Relaxed structures: Sb2Te2Se on SnS

In the stack, the two sheets are strained by up to about 3% to share a cell.

The stack (S24Sb26Se13Sn24Te26), relaxed in r2SCAN+rVV10:
113
Lattice="15.1802 0 0 7.2825 13.3193 0 0 0 27.3902" pbc="T T F"
Sn 12.493 0.66 7.004
Sn 6.773 1.76 6.981
Sn 16.237 2.878 6.993
Sn 10.52 3.984 7.009
Sn 4.794 5.088 6.99
Sn 14.265 6.211 7.01
Sn 8.55 7.317 6.998
Sn 18.001 8.427 7.004
Sn 12.297 9.544 6.994
Sn 6.573 10.654 6.993
Sn 16.032 11.757 6.996
Sn 10.322 12.872 6.972
S 7.319 4.338 7.331
S 9.283 1.004 7.4
S 3.567 2.118 7.398
S 13.026 3.223 7.425
S 16.77 5.447 7.414
S 11.058 6.553 7.397
S 5.339 7.665 7.364
S 14.796 8.774 7.443
S 9.079 9.882 7.408
S 18.537 10.991 7.431
S 12.823 12.105 7.427
S 22.28 13.214 7.438
S 6.429 1.556 9.543
S 15.89 2.674 9.55
S 11.946 9.349 9.547
S 6.237 10.447 9.547
S 9.969 12.675 9.516
S 12.144 0.455 9.562
S 10.177 3.786 9.572
S 4.464 4.879 9.556
S 13.916 6.007 9.57
S 8.222 7.118 9.559
S 17.664 8.211 9.568
S 15.678 11.55 9.556
Sn 7.636 4.53 9.892
Sn 5.701 7.87 9.913
Sn 0.179 0.109 9.989
Sn 9.618 1.207 9.962
Sn 3.913 2.298 9.957
Sn 13.368 3.436 9.983
Sn 17.132 5.634 9.968
Sn 11.391 6.778 9.952
Sn 15.155 8.981 10.001
Sn 9.43 10.112 9.954
Sn 18.907 11.205 9.981
Sn 13.167 12.306 9.987
Te 6.732 0.488 13.348
Te 12.92 9.705 13.337
Te 16.974 10.726 13.344
Te 21.05 11.754 13.344
Te 9.932 12.779 13.34
Te 10.804 1.525 13.363
Te 14.843 2.531 13.356
Te 3.732 3.58 13.367
Te 7.804 4.596 13.4
Te 11.863 5.582 13.366
Te 15.9 6.646 13.356
Te 4.765 7.655 13.382
Te 8.861 8.654 13.356
Sb 0.316 0.165 15.076
Sb 4.372 1.187 15.076
Sb 8.443 2.207 15.093
Sb 12.511 3.246 15.082
Sb 16.56 4.275 15.085
Sb 5.426 5.298 15.119
Sb 9.503 6.326 15.103
Sb 13.575 7.348 15.078
Sb 17.622 8.37 15.094
Sb 6.512 9.392 15.09
Sb 10.584 10.411 15.071
Sb 14.645 11.429 15.064
Sb 18.72 12.45 15.073
Se 13.146 0.831 16.874
Se 2.028 1.877 16.852
Se 6.092 2.895 16.861
Se 10.157 3.914 16.888
Se 14.222 4.958 16.873
Se 18.275 5.971 16.854
Se 7.168 7.008 16.864
Se 11.221 8.039 16.876
Se 15.263 9.054 16.871
Se 19.35 10.082 16.853
Se 8.226 11.097 16.861
Se 12.284 12.131 16.859
Se 16.358 13.149 16.867
Sb 6.731 0.512 18.643
Sb 10.789 1.542 18.634
Sb 14.848 2.56 18.645
Sb 3.736 3.585 18.647
Sb 7.806 4.609 18.645
Sb 11.859 5.631 18.641
Sb 15.917 6.659 18.643
Sb 8.875 8.713 18.641
Sb 12.936 9.728 18.633
Sb 16.997 10.768 18.65
Sb 21.061 11.796 18.641
Sb 9.951 12.803 18.644
Sb 4.812 7.692 18.659
Te 0.317 0.199 20.358
Te 4.38 1.224 20.356
Te 8.445 2.248 20.357
Te 12.513 3.272 20.359
Te 16.575 4.296 20.356
Te 5.456 5.32 20.357
Te 9.524 6.343 20.358
Te 13.587 7.371 20.357
Te 17.65 8.394 20.356
Te 6.529 9.41 20.358
Te 10.589 10.446 20.359
Te 14.657 11.469 20.356
Te 18.716 12.488 20.358
